Relaxed crystal structures

Li3Ca2SbO6 (C2/m), relaxed in r2SCAN+rVV10:
{"group": "C2/m", "cell": {"a": 5.553, "b": 10.002, "c": 5.222, "beta": 108.89}, "sites": [["Li", "2a", 0, 0, 0], ["Li", "4g", 0, 0.3722, 0], ["Ca", "4h", 0, 0.1698, 0.5], ["Sb", "2d", 0, 0.5, 0.5], ["O", "4i", 0.2733, 0, 0.7324], ["O", "8j", 0.2145, 0.358, 0.7381]]}

Li5SbO5 (C2/m), relaxed in r2SCAN+rVV10:
{"group": "C2/m", "cell": {"a": 9.724, "b": 3.996, "c": 6.74, "beta": 130.91}, "sites": [["Sb", "2a", 0, 0, 0], ["O", "2b", 0, 0.5, 0], ["O", "4i", 0.2565, 0, 0.3269], ["O", "4i", 0.0776, 0, 0.7924], ["Li", "2d", 0, 0.5, 0.5], ["Li", "4i", 0.3335, 0, 0.0824], ["Li", "4i", 0.197, 0, 0.5686]]}

Li5SbO5 (C2/m), relaxed in r2SCAN+rVV10:
{"group": "C2/m", "cell": {"a": 9.637, "b": 3.999, "c": 5.778, "beta": 108.85}, "sites": [["Sb", "2a", 0, 0, 0], ["O", "2b", 0, 0.5, 0], ["O", "4i", 0.1572, 0, 0.3182], ["O", "4i", 0.1452, 0, 0.8264], ["Li", "2c", 0, 0, 0.5], ["Li", "4i", 0.3112, 0, 0.141], ["Li", "4i", 0.2874, 0, 0.6554]]}

Sb2O3 (Iba2), relaxed in r2SCAN+rVV10:
{"group": "Iba2", "cell": {"a": 5.047, "b": 12.338, "c": 5.236}, "sites": [["Sb", "8c", 0.2057, 0.1226, 0.1785], ["O", "4a", 0, 0, 0.0087], ["O", "8c", 0.1088, 0.1919, 0.8412]]}

Li3SbO3 (R3m), relaxed in r2SCAN:
{"group": "R3m", "cell": {"a": 8.852, "c": 3.556}, "sites": [["Li", "9b", 0.1545, 0.8455, 0], ["Sb", "3a", 0, 0, 0.6041], ["O", "9b", 0.2194, 0.7806, 0.5295]]}

Sb2O3 (Ama2), relaxed in r2SCAN+rVV10:
{"group": "Ama2", "cell": {"a": 4.168, "b": 15.423, "c": 5.647}, "sites": [["Sb", "4b", 0.25, 0.1069, 0], ["Sb", "4b", 0.25, 0.3411, 0.0538], ["O", "4b", 0.25, 0.1466, 0.6634], ["O", "4b", 0.25, 0.2201, 0.1558], ["O", "4b", 0.25, 0.3837, 0.3909]]}

Sb2O3 (Ama2), relaxed in r2SCAN:
{"group": "Ama2", "cell": {"a": 4.178, "b": 16.191, "c": 5.823}, "sites": [["Sb", "4b", 0.25, 0.1132, 0], ["Sb", "4b", 0.25, 0.3349, 0.07], ["O", "4b", 0.25, 0.1537, 0.6766], ["O", "4b", 0.25, 0.2188, 0.1619], ["O", "4b", 0.25, 0.3753, 0.3974]]}

Sb2O3 (P321), relaxed in r2SCAN+rVV10:
{"group": "P321", "cell": {"a": 5.206, "c": 4.678}, "sites": [["Sb", "2d", "1/3", "2/3", 0.2131], ["O", "3e", 0.3595, 0, 0]]}

Sb2O3 (Pmn21), relaxed in r2SCAN+rVV10:
{"group": "Pmn2_1", "cell": {"a": 4.154, "b": 7.418, "c": 5.665}, "sites": [["Sb", "2a", 0, 0.6996, 0], ["Sb", "2a", 0, 0.1821, 0.0604], ["O", "2a", 0, 0.7893, 0.6691], ["O", "2a", 0, 0.9306, 0.1659], ["O", "2a", 0, 0.2703, 0.3983]]}

Sb2O3 (P21), relaxed in r2SCAN+rVV10:
{"group": "P2_1", "cell": {"a": 4.158, "b": 5.661, "c": 7.5, "beta": 102.91}, "sites": [["Sb", "2a", 0.1263, 0, 0.6952], ["Sb", "2a", 0.3244, 0.0613, 0.1833], ["O", "2a", 0.1689, 0.6745, 0.7976], ["O", "2a", 0.221, 0.1684, 0.9287], ["O", "2a", 0.3632, 0.3954, 0.2814]]}
